Relaxed surfaces of Ba2Fe2O5 (P4/mmm)

Miller indices refer to the conventional cell with roughly a = 4.0 Å, c = 8.2 Å. A slab's termination, or an adsorbate's site, needn't be the most stable one. Unless it was free, the lattice is the bulk crystal's, which may come from another functional.

A (101) slab (12 Ba, 12 Fe and 30 O atoms), relaxed in r2SCAN:
54
Lattice="7.9335 0 0 3.9668 9.0343 0 0 0 26.4918" pbc="T T F"
Ba 7.943 0.281 8.162
O 3.985 6.442 8.459
O 7.934 6.225 8.565
O 1.868 2.05 9.038
O 6.067 2.052 9.02
Fe 5.985 6.483 8.976
Fe 9.866 6.484 8.973
Ba 3.968 3.562 9.441
Ba 7.933 3.736 9.645
O 9.919 8.192 9.646
O 5.952 8.192 9.657
Fe 2.077 0.861 10.474
Fe 5.863 0.864 10.459
O 5.898 5.378 10.464
O 9.973 5.384 10.458
O 7.925 0.979 10.677
O 3.973 1.219 10.754
Ba 3.964 7.379 11.488
Ba 7.935 7.401 11.507
O 3.962 4.412 12.177
O 7.941 4.496 12.172
Fe 5.925 4.729 12.405
Fe 9.941 4.725 12.41
O 2.013 0.185 12.478
O 5.92 0.174 12.489
Ba 7.93 1.884 13.181
O 5.928 6.424 13.243
O 9.94 6.419 13.249
Ba 3.97 1.926 13.311
O 1.954 3.625 14.014
O 5.981 3.635 14.002
Fe 5.926 8.118 14.082
Fe 9.942 8.114 14.087
O 7.926 8.347 14.32
O 3.972 8.431 14.314
Ba 7.932 5.443 14.985
Ba 3.97 5.464 15.003
O 7.927 2.59 15.738
O 3.976 2.831 15.815
Fe 1.889 2.948 16.017
Fe 6.037 2.945 16.032
O 5.894 7.459 16.034
O 9.969 7.465 16.028
Ba 3.967 0.073 16.847
O 5.948 4.652 16.846
O 9.915 4.652 16.835
Ba 7.933 0.247 17.051
O 2.099 1.759 17.454
O 5.834 1.758 17.472
Fe 6.001 6.359 17.519
Fe 9.882 6.36 17.515
O 7.933 6.619 17.927
O 3.948 6.402 18.033
Ba 3.958 3.528 18.33

A (101) slab (12 Ba, 12 Fe and 30 O atoms, net moment 2 μB), relaxed in r2SCAN with the first 18 atoms held:
54
Lattice="7.9335 0 0 3.9668 9.0343 0 0 0 25.6714" pbc="T T F"
O 3.967 0.971 11.464
O 7.934 0.971 11.464
Fe 1.983 1.249 11.6
Fe 5.95 1.249 11.6
O 5.95 5.777 11.605
O 9.917 5.777 11.605
O 1.983 2.938 12.426
O 5.95 2.938 12.426
Ba 3.967 7.455 12.426
Ba 7.934 7.455 12.426
O 1.983 0.1 13.246
O 5.95 0.1 13.246
Fe 5.95 4.627 13.251
Fe 9.917 4.627 13.251
O 3.967 4.906 13.387
O 7.934 4.906 13.387
Ba 3.967 2.067 14.207
Ba 7.934 2.067 14.207
O 3.979 2.728 7.845
O 7.922 2.728 7.845
Fe 1.983 2.994 8.192
Fe 5.95 2.995 8.191
O 9.917 7.622 8.401
Ba 3.991 0.163 8.692
Ba 7.91 0.163 8.692
O 5.95 7.831 8.661
O 9.917 4.646 8.946
O 5.95 4.667 8.921
Fe 5.95 6.358 9.65
Fe 9.917 6.418 9.625
O 1.983 1.887 9.752
O 5.95 1.877 9.759
O 3.802 6.622 9.964
O 8.099 6.622 9.964
Ba 3.949 3.91 10.565
Ba 7.951 3.91 10.565
O 3.972 8.236 15.08
O 7.929 8.236 15.08
Fe 5.95 8.531 15.102
Fe 9.917 8.517 15.076
O 5.95 4.019 15.222
O 1.983 4.139 15.279
O 5.95 1.137 16.034
Ba 3.971 5.661 16.043
Ba 7.93 5.661 16.043
O 1.983 1.1 16.159
Fe 1.983 2.929 16.742
Fe 5.95 2.895 16.721
O 5.95 7.43 16.838
O 9.917 7.461 16.812
O 4.076 2.926 17.177
O 7.824 2.926 17.177
Ba 3.969 0.046 17.533
Ba 7.931 0.046 17.533

A (111) slab (16 Ba, 16 Fe and 40 O atoms, net moment 0.2 μB), relaxed in r2SCAN with the first 26 atoms held:
72
Lattice="5.6098 0 0 0 17.1757 0 0 0 26.4081" pbc="T T F"
O 1.402 4.228 11.775
O 4.207 4.228 11.775
Fe 0 8.532 11.779
O 1.402 12.815 11.775
O 4.207 12.815 11.775
Fe 2.805 17.12 11.779
Ba 0 2.004 12.491
Ba 2.805 10.591 12.491
Fe 2.805 4.063 13.202
O 1.402 8.367 13.206
O 4.207 8.367 13.206
Fe 0 12.651 13.202
O 1.402 16.955 13.206
O 4.207 16.955 13.206
Ba 0 5.839 13.816
O 2.805 5.839 13.816
O 0 14.427 13.816
Ba 2.805 14.427 13.816
O 1.402 3.312 14.426
O 4.207 3.312 14.426
Fe 2.805 7.616 14.43
O 1.402 11.899 14.426
O 4.207 11.899 14.426
Fe 0 16.204 14.43
Ba 2.805 1.087 15.142
Ba 0 9.675 15.142
O 2.805 8.118 8.197
Fe 2.805 6.255 8.291
O 0.004 16.922 8.294
Ba 2.805 16.086 8.575
Ba 0 7.684 8.652
O 1.381 5.475 9.087
O 4.228 5.475 9.088
O 1.529 13.94 9.349
O 4.079 13.94 9.349
Fe 2.805 9.575 9.447
Fe 0.001 1.08 9.465
O 2.804 11.373 9.521
O 0 2.954 9.576
Ba 0 11.848 9.642
Ba 2.805 3.107 9.727
Fe 0 4.731 10.365
Fe 2.804 13.398 10.437
O 1.322 9.184 10.528
O 4.289 9.186 10.528
O 1.497 0.713 10.555
O 4.112 0.711 10.551
Ba 0 15.339 11.068
O 0 6.741 11.223
Ba 2.805 6.714 11.274
O 2.805 15.347 11.271
Fe 5.608 3.138 15.866
O 1.494 7.501 15.935
O 4.115 7.502 15.935
Fe 2.806 11.791 15.914
O 4.296 16.006 15.878
O 1.296 16.028 15.962
Ba 0.002 13.415 16.415
Ba 2.8 4.514 16.505
O 5.608 5.077 16.583
O 2.806 13.556 16.555
O 1.255 2.384 16.874
O 4.332 2.387 16.873
Fe 5.609 6.923 16.892
Fe 2.822 15.461 16.927
O 1.469 10.87 17.13
O 4.141 10.868 17.13
Ba 5.514 0.302 17.895
Ba 2.805 8.707 17.903
Fe 0 10.174 17.983
O 0 8.306 18.253
O 3.031 16.442 18.384

A (211) slab (24 Ba, 24 Fe and 60 O atoms), relaxed in r2SCAN with the first 40 atoms held:
108
Lattice="9.8668 0 0 -0.2983 14.9381 0 0 0 26.1985" pbc="T T F"
O 0 3.16 11.366
Ba 4.933 3.16 11.366
Ba -0.149 10.629 11.366
O 4.784 10.629 11.366
Fe 1.546 2.17 11.768
O 4.194 5.741 11.834
O 8.863 5.91 11.765
Fe 6.331 9.639 11.768
O 8.978 13.21 11.834
O 3.78 13.379 11.765
Ba 8.272 1.022 12.233
Ba 3.19 8.491 12.233
O 7.268 3.771 12.632
O 2.185 11.241 12.632
O 2.599 3.602 12.7
Fe 0.048 7.343 12.698
O 7.383 11.071 12.7
Fe 4.833 14.812 12.698
O 1.595 6.352 13.099
Ba 6.528 6.352 13.099
Ba 1.446 13.821 13.099
O 6.379 13.821 13.099
O 5.673 1.633 13.498
Fe 3.141 5.361 13.501
O 0.591 9.102 13.498
Fe 7.925 12.831 13.501
O 1.004 1.463 13.567
O 5.788 8.933 13.567
Ba 0 4.213 13.966
Ba 4.784 11.682 13.966
Fe 6.726 3.065 14.431
O 4.194 6.794 14.433
O 8.863 6.963 14.365
Fe 1.643 10.534 14.431
O 8.978 14.263 14.433
O 3.78 14.432 14.365
Ba 3.339 2.075 14.832
O 8.272 2.075 14.832
O 3.19 9.544 14.832
Ba 8.123 9.544 14.832
O 6.86 10.486 7.55
Ba 1.394 11.815 7.925
O -0.004 9.328 8.432
O 5.091 1.755 8.452
O 5.632 6.938 8.612
Fe 8.26 10.422 8.606
O 0.794 14.123 8.555
Fe 3.919 3.171 8.685
Ba 4.912 9.505 8.728
Ba -0.012 2.141 8.842
O 8.944 12.086 9.232
O 3.658 12.317 9.202
O 9.144 4.742 9.277
O 4.139 4.899 9.277
Ba 8.137 7.133 9.338
Fe 6.59 1.208 9.427
O 8.13 0.043 9.479
Fe 1.448 8.649 9.459
Ba 3.036 14.873 9.54
O 2.971 7.555 9.562
O 2.504 2.614 9.826
Fe 9.405 13.917 9.912
Fe 4.683 6.505 9.975
O 2.178 10.275 9.992
O 7.393 2.728 10.065
O 7.416 9.742 10.205
Ba 1.656 5.283 10.44
Ba 6.386 12.746 10.381
O 0.997 0.528 10.931
O 5.68 0.488 10.929
Fe 8.382 4.196 10.917
O 0.505 7.977 10.917
Fe 3.26 11.67 10.949
O 5.574 7.832 10.971
Fe 4.713 8.503 15.249
O 2.4 12.341 15.227
Fe 9.757 1.039 15.281
O 2.592 4.747 15.27
O 7.275 4.707 15.267
O 7.469 12.196 15.282
Ba 1.588 7.427 15.817
Ba 6.318 14.89 15.759
O 0.558 10.431 15.994
O 0.879 2.507 16.134
O 5.795 9.898 16.207
Fe 3.291 13.668 16.223
Fe 8.436 6.256 16.286
O 5.768 2.621 16.373
O 5.003 12.618 16.637
O 0.142 5.192 16.719
Ba 4.938 5.3 16.659
Fe 6.526 11.524 16.739
Fe 1.682 4.027 16.772
O 4.133 0.336 16.921
O 8.995 0.493 16.922
Ba -0.163 13.04 16.86
O 4.316 7.856 16.997
O 8.897 8.087 16.966
Ba 8.284 3.094 17.357
Fe 4.353 2.064 17.513
Ba 3.062 10.668 17.471
O 7.18 6.05 17.644
Fe 9.58 9.751 17.593
O 2.341 13.235 17.587
O 3.181 3.48 17.747
O 7.977 10.845 17.766
Ba 6.58 8.358 18.274
O 1.114 9.687 18.649

A (103) slab (20 Ba, 20 Fe and 50 O atoms, net moment 2 μB), relaxed in r2SCAN:
90
Lattice="7.9335 0 0 3.9668 14.4049 0 0 0 26.976" pbc="T T F"
O 4.09 5.561 7.843
O 7.344 5.251 7.852
Ba 7.938 2.838 7.963
O 6.102 9.408 8.144
Fe 5.699 5.034 8.61
Fe 2.677 4.901 8.752
Ba 7.895 7.638 8.917
Ba 4.016 8.125 8.991
O 3.52 10.79 9.046
O 8.054 10.842 9.226
O 1.962 3.355 9.41
O 5.91 3.361 9.43
Fe 6.314 10.408 9.529
Fe 9.828 10.621 9.77
O 2.056 6.208 9.961
O 5.868 6.249 10.057
Ba 3.962 13.366 10.231
O 7.925 1.676 10.265
Ba 7.915 13.496 10.276
O 3.952 1.755 10.641
O 9.872 8.96 10.649
O 5.994 9.05 10.74
O 5.97 11.74 10.693
Fe 2.018 1.917 10.81
Fe 5.91 1.91 10.76
O 9.884 11.849 11.187
Ba 7.976 4.609 11.335
Ba 3.984 4.558 11.488
O 1.95 0.14 11.634
O 5.977 0.167 11.616
Fe 2.014 7.231 11.572
Fe 5.937 7.229 11.652
O 7.92 7.419 11.813
O 3.991 7.525 11.88
O 6.028 2.94 12.349
Ba 4.02 10.246 12.288
O 1.927 2.981 12.398
Ba 7.929 10.219 12.395
O 4.007 12.928 12.836
O 7.899 12.931 12.833
O 1.994 5.828 12.94
Fe 9.901 12.958 12.855
O 5.956 5.803 12.997
Fe 5.968 13.001 12.988
Ba 3.962 1.303 13.515
Ba 7.952 1.278 13.469
O 5.957 11.203 13.943
Fe 5.983 3.934 13.954
O 9.929 11.177 13.958
Fe 1.97 4.047 14.136
O 4.038 4.11 14.152
O 7.891 4.138 14.184
Ba 7.942 6.834 14.511
Ba 3.957 6.806 14.571
O 6.004 14.019 14.621
O 9.875 14.054 14.55
O 4.026 9.51 14.963
O 7.905 9.57 15.036
Fe 9.965 9.745 15.228
O 2.032 2.399 15.275
O 5.953 2.507 15.337
Fe 5.948 9.749 15.332
Ba 3.921 12.425 15.476
Ba 7.949 12.377 15.63
O 1.994 5.153 15.915
O 9.924 7.979 15.981
Fe 1.948 0.678 16.181
Fe 6.004 0.667 16.151
O 7.948 0.834 16.323
O 6.01 7.954 16.337
O 4.016 0.878 16.646
Ba 7.955 3.503 16.8
Ba 3.992 3.595 16.797
O 10.013 10.676 16.858
O 5.918 10.774 16.94
O 4.175 6.306 17.219
O 7.884 6.339 17.23
Fe 1.798 6.508 17.171
Fe 5.974 6.273 17.252
O 9.974 13.564 17.451
O 5.992 13.662 17.59
O 6.021 4.663 17.912
Ba 3.949 8.872 17.868
Ba 7.991 9.136 17.907
Fe 5.337 12.063 18.183
Fe 10.14 11.896 18.303
O 9.883 7.431 18.634
O 3.861 11.454 19.027
O 8.483 11.723 19.028
Ba 8.007 14.164 18.973
